Relaxed point defects in CaScYO4 (Pnma)

Each is one defect in a periodic cell, named by the atoms that it adds and removes. Nearby atoms may have rearranged, and its site needn't be the most stable one. Unless it was free, the lattice is the bulk crystal's, which may come from another functional.

One interstitial Sc atom (Ca12O48Sc13Y12, charge +3), loosely relaxed in r2SCAN:
85
Lattice="0 -9.7757 0 9.369 -3.2586 0 0 -3.2586 11.5078" pbc="T T T"
O 5.983 -5.732 0.144
O 6.033 -2.432 0.11
O 5.835 -8.953 0.189
O 8.726 -8.961 0.785
O 8.764 -5.715 0.884
Y 1.132 -7.216 1.036
O 8.807 -12.204 1.108
Y 1.139 -0.938 1.074
Y 0.908 -4.077 1.23
Sc 4.084 -8.961 1.336
Sc 4.152 -5.669 1.302
Sc 4.158 -2.483 1.278
Ca 7.055 -10.452 1.587
Ca 7.1 -4.207 1.638
Ca 7.086 -7.349 1.684
O 2.278 -5.637 2.097
O 2.292 -2.518 2.103
O 2.061 -8.957 2.205
O 4.788 -10.603 2.365
O 4.704 -7.339 2.395
O 4.883 -4.054 2.362
Sc 9.226 -12.195 3.136
O 0.193 -7.017 3.146
O 0.188 -1.089 3.202
O 0.108 -4.068 3.341
O 6.889 -8.948 3.52
O 6.905 -5.735 3.535
O 7.223 -12.213 3.839
Ca 2.4 -10.644 4.005
Ca 2.418 -7.268 3.994
Ca 2.422 -4.082 3.961
Sc 8.77 -8.903 4.426
Sc 8.766 -5.764 4.438
Y 5.613 -10.563 4.464
Y 5.613 -7.341 4.475
Y 5.642 -4.104 4.489
O 4.064 -12.233 4.691
O 3.977 -8.977 4.809
O 4.059 -5.685 4.76
O 0.874 -8.915 5.191
Sc 8.339 -12.216 5.68
O 1.302 -5.704 5.65
O 1.348 -2.432 5.702
O 8.151 -7.335 5.839
O 8.026 -14.168 5.93
O 8.026 -10.271 5.904
O 5.332 -10.645 6.692
O 5.389 -7.325 6.716
O 5.303 -4.044 6.709
Y 3.637 -12.224 6.866
Sc 0.654 -7.165 7.023
Y 3.786 -5.696 6.986
Sc 0.594 -4.087 7.002
Sc 0.593 -10.775 7.102
Y 3.894 -8.973 7.056
Ca 7.016 -8.933 7.48
Ca 6.965 -5.729 7.511
O 9.029 -12.213 7.703
O 2.461 -10.539 7.843
O 2.489 -7.382 7.843
Ca 6.506 -12.226 7.887
O 2.483 -4.082 7.88
O 9.336 -8.947 8.134
O 9.294 -5.758 8.167
O 4.618 -5.699 9.145
O 4.607 -12.215 9.155
O 4.666 -8.98 9.17
O 7.144 -13.838 9.446
O 7.148 -10.603 9.425
O 7.191 -7.326 9.378
Ca 2.3 -12.239 9.704
Ca 2.312 -5.703 9.727
Ca 2.443 -8.926 9.807
Y 8.581 -12.203 10.091
Y 8.459 -8.966 10.225
Sc 5.301 -7.319 10.223
Y 8.424 -15.481 10.295
Sc 5.232 -13.871 10.288
Sc 5.273 -10.588 10.326
O 0.698 -10.592 10.368
O 0.75 -7.351 10.432
O 0.663 -4.047 10.472
O 3.351 -13.864 11.435
O 3.347 -10.573 11.437
O 3.504 -7.338 11.374

One interstitial Sc atom (Ca12O48Sc13Y12, charge +2, atomic moments summing to 0.9 μB), loosely relaxed in r2SCAN:
85
Lattice="0 -9.7757 0 9.369 -3.2586 0 0 -3.2586 11.5078" pbc="T T T"
O 5.976 -5.726 0.135
O 6.019 -2.433 0.106
O 5.838 -8.956 0.183
O 8.724 -8.961 0.801
O 8.762 -5.711 0.882
O 8.807 -12.209 1.099
Y 1.107 -7.239 1.067
Y 1.119 -0.907 1.092
Y 0.911 -4.08 1.231
Sc 4.082 -8.961 1.332
Sc 4.149 -5.673 1.296
Sc 4.15 -2.479 1.275
Ca 7.078 -10.49 1.615
Ca 7.081 -7.346 1.672
Ca 7.117 -4.168 1.66
O 2.276 -5.641 2.095
O 2.286 -2.512 2.098
O 2.088 -8.957 2.231
O 4.779 -10.601 2.36
O 4.715 -7.337 2.388
O 4.862 -4.059 2.354
O 0.198 -7.005 3.161
O 0.196 -1.109 3.206
Sc 9.263 -12.199 3.269
O 0.105 -4.067 3.338
O 6.887 -8.943 3.513
O 6.906 -5.733 3.525
O 7.109 -12.216 3.751
Ca 2.407 -10.642 4.022
Ca 2.424 -7.27 4.015
Ca 2.409 -4.084 3.971
Y 5.61 -10.566 4.45
Sc 8.769 -8.903 4.43
Sc 8.766 -5.761 4.444
Y 5.625 -7.33 4.47
Y 5.632 -4.11 4.474
O 4.056 -12.236 4.701
O 3.999 -8.966 4.799
O 4.054 -5.691 4.762
O 0.959 -8.921 5.315
Sc 8.24 -12.215 5.598
O 1.307 -5.696 5.64
O 1.35 -2.441 5.684
O 8.15 -7.334 5.847
O 8.023 -14.184 5.911
O 8.028 -10.252 5.886
O 5.333 -10.644 6.689
O 5.384 -7.329 6.713
O 5.304 -4.041 6.706
Y 3.642 -12.223 6.882
Y 3.871 -8.973 7.041
Sc 0.648 -7.224 6.989
Y 3.784 -5.698 6.986
Sc 0.596 -4.086 7.012
Sc 0.595 -10.719 7.056
Ca 7.021 -8.938 7.469
Ca 6.976 -5.727 7.498
O 9.04 -12.215 7.759
O 2.491 -7.376 7.849
Ca 6.549 -12.227 7.872
O 2.464 -10.544 7.851
O 2.488 -4.083 7.889
O 9.341 -8.966 8.122
O 9.305 -5.73 8.152
O 4.61 -12.214 9.144
O 4.621 -5.698 9.141
O 4.663 -8.979 9.157
O 7.145 -13.843 9.446
O 7.148 -10.602 9.426
O 7.196 -7.324 9.365
Ca 2.296 -12.231 9.705
Ca 2.311 -5.707 9.727
Ca 2.435 -8.932 9.807
Y 8.583 -12.208 10.095
Y 8.461 -8.966 10.216
Sc 5.305 -7.321 10.22
Y 8.432 -15.477 10.296
Sc 5.236 -13.864 10.285
Sc 5.271 -10.59 10.317
O 0.701 -10.594 10.391
O 0.749 -7.349 10.444
O 0.666 -4.052 10.468
O 3.356 -13.858 11.427
O 3.356 -10.578 11.429
O 3.505 -7.339 11.366

O in place of one Ca atom (Ca11O49Sc12Y12, charge -2), loosely relaxed in r2SCAN:
84
Lattice="0 -9.7757 0 9.369 -3.2586 0 0 -3.2586 11.5078" pbc="T T T"
O 5.87 -9.008 0.212
O 5.865 -5.702 0.206
O 5.876 -2.429 0.195
O 8.67 -5.718 0.868
O 8.691 -12.201 0.964
O 8.694 -8.981 0.953
Y 0.898 -4.074 1.214
Y 0.899 -0.824 1.242
Sc 4.064 -8.975 1.335
Y 0.945 -7.337 1.256
Sc 4.058 -5.71 1.319
Sc 4.071 -2.44 1.336
Ca 7.037 -10.6 1.714
Ca 7.05 -7.336 1.697
Ca 7.037 -4.092 1.683
O 2.174 -8.976 2.207
O 2.171 -5.695 2.165
O 2.163 -2.45 2.167
O 4.7 -10.589 2.444
O 4.707 -7.336 2.423
O 4.691 -4.084 2.412
O 0.061 -10.615 3.312
O 0.072 -7.304 3.338
O 0.048 -4.093 3.326
O 6.849 -12.256 3.502
O 6.861 -5.695 3.533
O 6.867 -8.95 3.571
Ca 2.421 -10.581 4.044
Ca 2.392 -4.079 3.976
Ca 2.382 -7.35 4.066
Sc 8.752 -12.227 4.391
Sc 8.754 -5.7 4.404
Sc 8.734 -8.971 4.474
Y 5.629 -7.325 4.531
Y 5.616 -4.072 4.526
Y 5.684 -10.607 4.558
O 4.022 -12.237 4.763
O 3.985 -5.683 4.778
O 4.071 -8.963 4.859
O 8.027 -10.744 5.648
O 1.18 -8.958 5.554
O 1.212 -5.714 5.615
O 1.286 -2.444 5.607
O 8.137 -7.203 5.735
O 8.098 -13.866 5.801
O 5.338 -10.708 6.731
O 5.328 -7.188 6.713
O 5.344 -4.07 6.749
Sc 0.592 -7.37 6.946
Sc 0.547 -4.002 6.916
Y 3.743 -12.208 6.984
Sc 0.581 -10.564 6.964
Y 3.716 -5.687 7.014
Y 4.096 -8.959 7.152
Ca 7 -12.025 7.498
Ca 6.974 -5.797 7.484
O 8.542 -9.299 7.739
O 2.482 -10.548 7.843
O 2.513 -7.42 7.796
O 2.468 -4.022 7.868
O 9.303 -12.221 8.097
O 9.28 -5.696 8.077
O 0.477 -5.552 8.309
O 4.556 -12.218 9.198
O 4.552 -5.711 9.192
O 4.527 -8.966 9.313
O 7.139 -13.862 9.417
O 7.132 -7.246 9.534
O 7.099 -10.719 9.616
Ca 2.233 -8.958 9.681
Ca 2.288 -12.228 9.765
Ca 2.307 -5.7 9.855
Y 8.368 -8.978 10.06
Y 8.475 -15.475 10.25
Sc 5.246 -13.848 10.258
Y 8.458 -12.257 10.26
Sc 5.216 -10.614 10.324
Sc 5.242 -7.321 10.308
O 0.7 -10.6 10.519
O 0.655 -7.356 10.488
O 0.67 -4.043 10.541
O 3.375 -13.859 11.436
O 3.356 -7.298 11.446
O 3.355 -10.628 11.475

O in place of one Ca atom (Ca11O49Sc12Y12, charge -4), loosely relaxed in r2SCAN:
84
Lattice="0 -9.7757 0 9.369 -3.2586 0 0 -3.2586 11.5078" pbc="T T T"
O 5.851 -2.392 0.191
O 5.738 -9.18 0.285
O 5.749 -5.439 0.306
O 8.676 -12.171 0.925
O 8.718 -8.985 0.906
O 8.723 -5.637 0.86
Y 0.933 -7.297 1.224
Y 0.888 -4.04 1.159
Y 0.907 -0.799 1.176
Sc 4.022 -2.423 1.3
Sc 4.027 -8.973 1.358
Sc 4.032 -5.65 1.354
Ca 7.068 -7.297 1.529
Ca 7.032 -10.567 1.679
Ca 7.066 -4.06 1.678
O 2.138 -8.948 2.214
O 2.135 -5.664 2.166
O 2.141 -2.428 2.161
O 4.735 -7.321 2.384
O 4.614 -10.599 2.482
O 4.614 -4.022 2.466
O 0.007 -10.612 3.254
O 0.072 -7.294 3.318
O 0.043 -4.085 3.299
O 6.857 -12.232 3.527
O 6.859 -5.676 3.532
O 6.878 -8.97 3.559
Ca 2.42 -10.596 3.995
Ca 2.385 -4.07 3.968
Ca 2.32 -7.367 4.151
Sc 8.811 -12.224 4.37
Sc 8.776 -5.712 4.372
Y 5.652 -10.591 4.506
Sc 8.765 -8.96 4.465
Y 5.637 -7.334 4.469
Y 5.602 -4.074 4.491
O 3.99 -5.699 4.749
O 4.035 -12.234 4.781
O 4.085 -8.951 4.843
O 1.237 -9.089 5.421
O 1.298 -2.451 5.506
O 1.227 -5.664 5.583
O 8.175 -10.701 5.689
O 8.124 -13.85 5.775
O 8.156 -7.235 5.752
O 5.402 -10.709 6.677
O 5.346 -7.187 6.674
O 5.382 -4.117 6.712
Sc 0.702 -10.589 6.866
Sc 0.622 -4.019 6.93
Y 3.85 -12.224 6.989
Y 3.707 -5.712 6.982
Y 4.131 -8.958 7.132
Sc 0.317 -7.265 7.226
Ca 7.081 -12.201 7.29
Ca 7.014 -5.845 7.455
O 2.597 -10.584 7.795
O 2.505 -7.411 7.767
O 2.54 -3.984 7.84
O 9.325 -5.674 8.038
O 0.213 -9.146 8.103
O 0.371 -5.504 8.206
O 7.963 -10.568 8.457
O 4.625 -12.164 9.211
O 4.526 -5.682 9.177
O 4.586 -8.965 9.3
O 7.141 -13.797 9.385
O 7.116 -7.193 9.491
Ca 2.227 -8.953 9.601
Ca 2.306 -12.192 9.734
Ca 2.234 -5.637 9.724
Y 8.376 -8.973 9.945
Y 8.476 -12.107 10.091
Y 8.498 -15.41 10.195
Sc 5.253 -13.833 10.268
Sc 5.227 -7.28 10.325
Sc 5.206 -10.582 10.392
O 0.752 -7.315 10.446
O 0.735 -10.581 10.502
O 0.672 -3.971 10.48
O 7.122 -10.561 10.783
O 3.297 -13.842 11.432
O 3.38 -10.602 11.479
O 3.33 -7.256 11.463

O in place of one Ca atom (Ca11O49Sc12Y12, charge -1, atomic moments summing to 0.9 μB), loosely relaxed in r2SCAN:
84
Lattice="0 -9.7757 0 9.369 -3.2586 0 0 -3.2586 11.5078" pbc="T T T"
O 5.89 -8.992 0.182
O 5.938 -5.697 0.164
O 5.882 -2.42 0.179
O 8.708 -12.21 0.955
O 8.707 -8.964 0.952
O 8.675 -5.704 0.959
Y 0.925 -4.065 1.22
Y 0.932 -0.825 1.239
Sc 4.079 -8.97 1.322
Y 0.951 -7.325 1.258
Sc 4.081 -5.704 1.305
Sc 4.077 -2.432 1.321
Ca 7.046 -10.594 1.71
Ca 7.058 -7.345 1.731
Ca 7.043 -4.069 1.713
O 2.188 -8.965 2.188
O 2.197 -5.692 2.157
O 2.183 -2.444 2.166
O 4.719 -10.585 2.429
O 4.728 -7.329 2.407
O 4.716 -4.079 2.396
O 0.093 -10.605 3.325
O 0.091 -7.304 3.339
O 0.075 -4.086 3.339
O 6.867 -12.243 3.525
O 6.884 -8.948 3.577
O 6.877 -5.696 3.559
Ca 2.444 -10.576 4.035
Ca 2.406 -7.346 4.049
Ca 2.417 -4.074 3.971
Sc 8.77 -12.232 4.382
Sc 8.764 -5.694 4.4
Sc 8.757 -8.963 4.462
Y 5.631 -7.327 4.535
Y 5.628 -4.076 4.532
Y 5.684 -10.597 4.556
O 4.036 -12.238 4.771
O 3.997 -5.681 4.776
O 4.073 -8.962 4.854
O 1.198 -8.955 5.563
O 1.302 -2.43 5.608
O 8.08 -10.711 5.66
O 1.212 -5.712 5.653
O 8.109 -13.856 5.803
O 8.17 -7.228 5.772
O 5.335 -10.719 6.734
O 5.323 -7.201 6.716
O 5.345 -4.073 6.758
Sc 0.605 -7.43 6.911
Sc 0.59 -3.94 6.88
Y 3.74 -12.222 6.993
Sc 0.595 -10.562 6.976
Y 3.723 -5.698 7.005
Y 4.093 -8.962 7.152
Ca 6.991 -12.098 7.497
Ca 6.981 -5.816 7.494
O 8.295 -9.501 7.774
O 2.471 -7.381 7.833
O 2.492 -10.55 7.852
O 2.414 -4.074 7.896
O 9.313 -12.227 8.099
O 9.302 -5.682 8.082
O 0.098 -5.611 8.21
O 4.556 -12.224 9.183
O 4.543 -5.702 9.183
O 4.525 -8.959 9.31
O 7.144 -13.849 9.397
O 7.133 -7.235 9.516
O 7.116 -10.697 9.556
Ca 2.238 -8.945 9.705
Ca 2.283 -12.227 9.765
Ca 2.267 -5.701 9.818
Y 8.479 -15.46 10.236
Sc 5.25 -13.851 10.25
Y 8.468 -12.243 10.255
Sc 5.209 -10.614 10.299
Y 8.256 -8.952 10.281
Sc 5.233 -7.302 10.284
O 0.702 -10.591 10.523
O 0.616 -7.3 10.491
O 0.629 -4.099 10.517
O 3.361 -13.845 11.426
O 3.357 -7.309 11.436
O 3.382 -10.614 11.45

O in place of one Ca atom (Ca11O49Sc12Y12, charge -3, atomic moments summing to 0.9 μB), loosely relaxed in r2SCAN:
84
Lattice="0 -9.7757 0 9.369 -3.2586 0 0 -3.2586 11.5078" pbc="T T T"
O 5.783 -9.168 0.203
O 5.86 -2.396 0.171
O 5.792 -5.445 0.262
O 8.698 -12.181 0.925
O 8.731 -9.005 0.937
O 8.757 -5.618 0.897
Y 0.93 -7.301 1.237
Y 0.913 -4.047 1.157
Y 0.936 -0.797 1.182
Sc 4.063 -8.953 1.297
Sc 4.067 -5.671 1.301
Sc 4.036 -2.422 1.289
Ca 7.025 -10.575 1.663
Ca 7.117 -7.296 1.661
Ca 7.061 -4.051 1.658
O 2.167 -5.675 2.145
O 2.178 -8.935 2.188
O 2.157 -2.431 2.154
O 4.656 -10.584 2.433
O 4.757 -7.321 2.373
O 4.651 -4.031 2.426
O 0.086 -10.584 3.307
O 0.089 -7.296 3.334
O 0.054 -4.074 3.3
O 6.873 -12.217 3.532
O 6.889 -5.672 3.536
O 6.893 -8.961 3.559
Ca 2.412 -10.571 4.01
Ca 2.399 -4.065 3.951
Ca 2.397 -7.343 4.05
Sc 8.803 -12.203 4.384
Sc 8.8 -5.693 4.401
Y 5.63 -10.586 4.484
Sc 8.769 -8.952 4.461
Y 5.651 -7.323 4.483
Y 5.61 -4.065 4.473
O 4.016 -12.235 4.747
O 4.017 -5.692 4.732
O 4.082 -8.938 4.832
O 1.234 -8.98 5.504
O 1.277 -5.686 5.573
O 1.303 -2.418 5.569
O 8.189 -10.67 5.74
O 8.176 -7.239 5.75
O 8.128 -13.846 5.792
O 5.356 -10.733 6.648
O 5.36 -7.192 6.672
O 5.358 -4.086 6.698
Sc 0.639 -10.573 6.929
Y 3.763 -12.215 6.962
Sc 0.603 -7.336 6.958
Y 3.745 -5.696 6.962
Sc 0.576 -4.073 6.972
Y 4.142 -8.964 7.133
Ca 7.043 -12.188 7.314
Ca 7.005 -5.829 7.463
O 2.534 -10.544 7.824
O 2.547 -7.407 7.772
O 2.484 -4.037 7.85
O 9.355 -12.232 8.047
O 0.191 -5.701 8.115
O 9.314 -5.68 8.054
O 7.133 -10.601 8.936
O 4.536 -5.694 9.15
O 4.586 -12.194 9.172
O 4.583 -8.957 9.29
O 7.147 -13.828 9.37
O 7.134 -7.202 9.481
Ca 2.287 -8.945 9.687
Ca 2.236 -5.675 9.695
Ca 2.331 -12.193 9.758
Y 8.407 -8.928 10.009
Y 8.491 -15.428 10.205
Sc 5.242 -13.844 10.232
Y 8.474 -12.174 10.166
Sc 5.335 -10.6 10.271
Sc 5.242 -7.284 10.306
O 0.713 -7.334 10.43
O 0.729 -10.57 10.491
O 0.67 -4.013 10.455
O 7.281 -10.541 10.941
O 3.302 -13.843 11.414
O 3.435 -10.599 11.416
O 3.322 -7.27 11.429

O in place of one Y atom (Ca12O49Sc12Y11, charge +1, atomic moments summing to 1.7 μB), loosely relaxed in r2SCAN:
84
Lattice="0 -9.7757 0 9.369 -3.2586 0 0 -3.2586 11.5078" pbc="T T T"
O 5.849 -5.708 0.003
O 5.944 -8.927 0.082
O 5.958 -2.431 0.126
O 8.674 -5.725 0.939
O 8.692 -12.24 0.983
O 8.678 -8.958 0.973
Sc 4.058 -8.971 1.295
Y 0.904 -7.336 1.269
Sc 4.067 -5.686 1.26
Y 0.927 -4.091 1.257
Sc 4.084 -2.444 1.341
Y 0.906 -0.826 1.269
Ca 7.099 -7.343 1.728
Ca 7.09 -10.6 1.755
Ca 7.098 -4.085 1.769
O 2.186 -8.965 2.15
O 2.197 -5.713 2.155
O 2.193 -2.446 2.171
O 4.767 -7.338 2.343
O 4.776 -10.553 2.369
O 4.771 -4.089 2.369
O 0.037 -10.618 3.365
O 0.035 -7.333 3.365
O 0.066 -4.077 3.385
O 6.869 -12.224 3.588
O 6.889 -8.958 3.608
O 6.884 -5.698 3.583
Ca 2.335 -10.604 4.081
Ca 2.336 -7.323 4.075
Ca 2.381 -4.068 4.051
Y 5.618 -7.297 4.449
Sc 8.764 -12.25 4.452
Y 5.628 -10.617 4.522
Sc 8.778 -8.96 4.458
Sc 8.769 -5.709 4.49
Y 5.598 -4.058 4.523
O 4.005 -8.964 4.563
O 4.003 -12.207 4.769
O 4.017 -5.703 4.782
O 1.184 -8.966 5.577
O 1.273 -5.752 5.636
O 1.25 -2.441 5.626
O 8.079 -13.866 5.86
O 8.138 -10.605 5.864
O 8.102 -7.351 5.864
O 5.477 -10.675 6.686
O 5.547 -7.231 6.665
O 5.334 -4.066 6.741
Sc 0.52 -7.391 6.942
Y 3.772 -12.035 7.027
Y 3.842 -5.669 7.002
Sc 0.63 -10.617 7.051
Sc 0.621 -4.109 7.054
Ca 6.873 -8.988 7.446
Ca 6.988 -12.251 7.465
Ca 7.052 -5.668 7.476
O 3.746 -8.354 7.754
O 2.509 -4.109 7.883
O 9.333 -12.224 8.139
O 2.353 -10.732 8.06
O 9.365 -9.031 8.113
O 2.616 -7.444 8.054
O 9.282 -5.749 8.125
O 4.429 -8.699 8.947
O 4.612 -12.227 9.149
O 4.609 -5.712 9.155
O 7.117 -10.588 9.344
O 7.158 -13.858 9.367
O 7.141 -7.352 9.375
Ca 2.164 -9.118 9.696
Ca 2.274 -12.281 9.774
Ca 2.339 -5.707 9.876
Sc 5.262 -13.845 10.219
Y 8.461 -8.98 10.199
Y 8.445 -15.495 10.26
Y 8.421 -12.224 10.258
Sc 5.282 -10.702 10.302
Sc 5.318 -7.213 10.35
O 0.675 -7.363 10.533
O 0.666 -4.104 10.543
O 0.611 -10.617 10.565
O 3.43 -13.859 11.408
O 3.414 -10.586 11.355
O 3.432 -7.281 11.437

O in place of one Y atom (Ca12O49Sc12Y11, charge -1), loosely relaxed in r2SCAN:
84
Lattice="0 -9.7757 0 9.369 -3.2586 0 0 -3.2586 11.5078" pbc="T T T"
O 5.941 -9 0.194
O 5.95 -5.704 0.212
O 5.955 -2.42 0.182
O 8.754 -8.959 0.945
O 8.741 -5.704 0.945
O 8.741 -12.215 0.973
Y 0.993 -7.328 1.228
Y 0.976 -4.08 1.236
Sc 4.104 -8.971 1.322
Sc 4.098 -5.694 1.314
Y 0.941 -0.813 1.267
Sc 4.116 -2.431 1.362
Ca 7.11 -7.333 1.633
Ca 7.099 -10.582 1.721
Ca 7.084 -4.07 1.738
O 2.219 -8.96 2.224
O 2.221 -5.702 2.202
O 2.209 -2.438 2.201
O 4.791 -7.342 2.402
O 4.739 -4.074 2.428
O 4.716 -10.551 2.499
O 0.07 -7.3 3.338
O 0.067 -10.597 3.351
O 0.071 -4.072 3.373
O 6.902 -5.639 3.518
O 6.88 -12.225 3.567
O 6.899 -8.963 3.552
Ca 2.381 -10.602 4.081
Ca 2.36 -7.304 4.102
Ca 2.388 -4.06 4.062
Sc 8.797 -12.208 4.438
Y 5.756 -7.257 4.393
Sc 8.773 -8.971 4.456
Sc 8.773 -5.688 4.453
Y 5.741 -10.629 4.577
Y 5.604 -4.051 4.555
O 4.024 -12.203 4.814
O 4.063 -5.734 4.804
O 4.081 -8.872 4.855
O 1.192 -8.972 5.545
O 1.249 -5.681 5.62
O 1.211 -2.445 5.59
O 8.049 -13.85 5.837
O 8.102 -10.601 5.751
O 7.915 -7.238 5.786
O 3.912 -8.332 6.242
O 5.194 -7.639 6.581
O 5.545 -10.838 6.716
O 5.333 -4.173 6.77
Sc 0.63 -10.603 6.98
Sc 0.559 -7.309 7.014
Y 3.652 -5.766 7.029
Sc 0.541 -4.075 7.043
Y 3.812 -12.106 7.068
Ca 7.039 -12.336 7.474
Ca 6.985 -5.707 7.505
Ca 6.647 -9.118 7.677
O 2.443 -4.077 7.859
O 2.365 -10.756 7.966
O 9.11 -8.945 8.021
O 2.295 -7.128 8.033
O 9.334 -12.231 8.088
O 9.213 -5.713 8.077
O 4.635 -5.745 9.141
O 4.596 -12.247 9.216
O 4.734 -8.992 9.238
O 7.173 -13.857 9.388
Ca 2.416 -8.964 9.354
O 7.135 -7.321 9.399
O 7.168 -10.636 9.458
Ca 2.293 -12.228 9.787
Ca 2.35 -5.716 9.867
Y 8.556 -12.232 10.222
Y 8.481 -8.961 10.207
Y 8.455 -15.481 10.263
Sc 5.282 -13.87 10.266
Sc 5.258 -10.621 10.31
Sc 5.265 -7.359 10.299
O 0.684 -10.633 10.521
O 0.684 -7.306 10.523
O 0.679 -4.077 10.519
O 3.432 -13.868 11.458
O 3.418 -10.632 11.476
O 3.437 -7.29 11.476

O in place of one Y atom (Ca12O49Sc12Y11, charge -3), loosely relaxed in r2SCAN:
84
Lattice="0 -9.7757 0 9.369 -3.2586 0 0 -3.2586 11.5078" pbc="T T T"
O 5.95 -8.986 0.194
O 5.952 -5.703 0.213
O 5.988 -2.446 0.185
O 8.757 -8.973 0.934
O 8.732 -5.723 0.921
O 8.74 -12.222 0.958
Y 1.006 -7.335 1.246
Y 0.977 -4.088 1.226
Sc 4.103 -5.716 1.314
Y 0.927 -0.826 1.273
Sc 4.119 -8.972 1.36
Sc 4.136 -2.464 1.355
Ca 7.115 -10.603 1.748
Ca 7.109 -7.34 1.738
Ca 7.099 -4.109 1.761
O 2.203 -8.99 2.178
O 2.22 -5.704 2.18
O 2.214 -2.447 2.173
O 4.802 -10.619 2.366
O 4.802 -7.319 2.353
O 4.753 -4.098 2.425
O 9.352 -13.894 3.288
O 0.056 -7.335 3.318
O 0.068 -4.096 3.316
O 6.839 -12.248 3.556
O 6.9 -8.973 3.582
O 6.873 -5.728 3.577
Ca 2.382 -10.59 4.094
Ca 2.393 -4.108 4.062
Ca 2.363 -7.429 4.214
Sc 8.745 -12.238 4.398
Sc 8.769 -5.75 4.444
Y 5.583 -10.582 4.535
Sc 8.763 -8.965 4.467
Y 5.564 -7.377 4.527
O 4.061 -8.991 4.613
Y 5.627 -4.102 4.564
O 4.013 -12.245 4.788
O 4.001 -5.713 4.802
O 1.111 -9.112 5.45
O 1.223 -5.72 5.604
O 1.245 -2.446 5.572
O 8.036 -13.886 5.824
O 8.16 -10.657 5.771
O 8.191 -7.303 5.768
O 5.528 -10.805 6.708
O 5.556 -7.136 6.695
O 5.353 -4.09 6.783
Sc 0.65 -10.629 6.946
Sc 0.542 -7.331 6.939
Y 3.811 -12.13 7.047
Sc 0.58 -4.115 7.034
O 2.657 -7.836 7.088
Y 3.833 -5.811 7.068
Ca 7.064 -5.686 7.432
Ca 7.052 -12.265 7.459
Ca 6.47 -8.971 7.655
O 2.496 -4.081 7.876
O 2.371 -10.785 7.964
O 9.113 -8.97 8.007
O 0.011 -8.976 8.08
O 9.275 -5.733 8.095
O 2.224 -6.972 8.229
O 4.617 -12.229 9.221
O 4.625 -5.711 9.234
Ca 2.423 -8.993 9.309
O 4.721 -8.967 9.254
O 7.199 -13.832 9.406
O 7.168 -10.639 9.45
O 7.157 -7.327 9.446
Ca 2.305 -12.22 9.773
Ca 2.418 -5.62 9.987
Y 8.462 -15.481 10.246
Y 8.574 -12.223 10.219
Y 8.498 -8.977 10.16
Sc 5.31 -13.836 10.289
Sc 5.275 -10.612 10.33
Sc 5.29 -7.339 10.338
O 0.7 -10.625 10.524
O 0.71 -7.31 10.517
O 0.695 -4.075 10.525
O 3.446 -13.855 11.44
O 3.426 -10.632 11.461
O 3.447 -7.28 11.472

O in place of one Y atom (Ca12O49Sc12Y11, charge -5), loosely relaxed in r2SCAN:
84
Lattice="0 -9.7757 0 9.369 -3.2586 0 0 -3.2586 11.5078" pbc="T T T"
O 3.461 -7.432 0.068
O 6.054 -2.479 0.11
O 5.995 -5.713 0.204
O 5.891 -8.982 0.3
O 8.761 -8.986 0.943
O 8.719 -12.256 1.038
O 8.677 -5.706 1.049
Y 1.001 -7.343 1.251
Sc 4.082 -5.697 1.272
Y 0.919 -4.088 1.288
Sc 4.119 -2.499 1.298
Y 0.924 -0.85 1.265
Sc 4.149 -8.996 1.636
Ca 7.166 -10.599 1.738
Ca 7.075 -4.101 1.799
Ca 7.079 -7.347 1.864
O 2.12 -9.013 2.144
O 2.2 -5.69 2.186
O 2.21 -2.463 2.21
O 4.985 -10.776 2.258
O 4.811 -7.211 2.398
O 4.811 -4.091 2.387
O 9.365 -13.903 3.382
O 9.364 -10.605 3.369
O 0.005 -4.114 3.364
O 6.878 -12.256 3.607
O 6.845 -8.942 3.656
O 6.838 -5.775 3.685
O 4.021 -9.189 3.977
Ca 2.272 -10.638 4.124
Ca 2.257 -7.4 4.128
Ca 2.364 -4.087 4.083
Sc 8.729 -12.247 4.497
Y 5.563 -10.626 4.475
Sc 8.71 -5.777 4.52
Sc 8.706 -8.977 4.55
Y 5.272 -7.413 4.614
Y 5.655 -4.104 4.585
O 3.976 -12.229 4.792
O 4.005 -5.465 4.758
O 1.117 -9.104 5.589
O 1.213 -2.487 5.627
O 1.179 -5.725 5.652
O 8.021 -13.914 5.85
O 8.057 -10.621 5.858
O 3.437 -7.649 5.86
O 8.217 -7.37 5.876
O 5.284 -10.554 6.699
O 5.669 -7.115 6.804
O 5.376 -4.003 6.805
Y 3.751 -12.247 7.026
Sc 0.553 -10.64 7.02
Y 3.747 -5.867 7.02
Sc 0.62 -7.307 7.079
Sc 0.555 -4.107 7.104
Ca 3.532 -8.991 7.542
Ca 6.904 -12.122 7.586
Ca 6.812 -8.896 7.575
Ca 6.98 -5.564 7.567
O 2.351 -10.821 7.903
O 2.468 -4.106 7.89
O 9.208 -12.242 8.012
O 9.157 -8.99 8.128
O 9.224 -5.722 8.147
O 2.293 -7.167 8.154
O 4.627 -12.205 9.217
O 4.929 -9.008 9.226
O 4.637 -5.686 9.212
O 7.173 -7.321 9.433
O 7.188 -13.78 9.486
O 7.202 -10.699 9.509
Ca 2.326 -12.111 9.859
Ca 2.317 -5.773 9.879
Y 8.773 -12.225 10.161
Y 8.389 -15.49 10.335
Y 8.377 -8.981 10.319
Sc 5.267 -7.335 10.274
Sc 5.266 -13.828 10.354
Sc 5.284 -10.631 10.406
O 0.65 -10.733 10.601
O 0.623 -7.198 10.64
O 0.628 -4.089 10.569
O 3.416 -13.911 11.466
O 3.497 -7.282 11.48
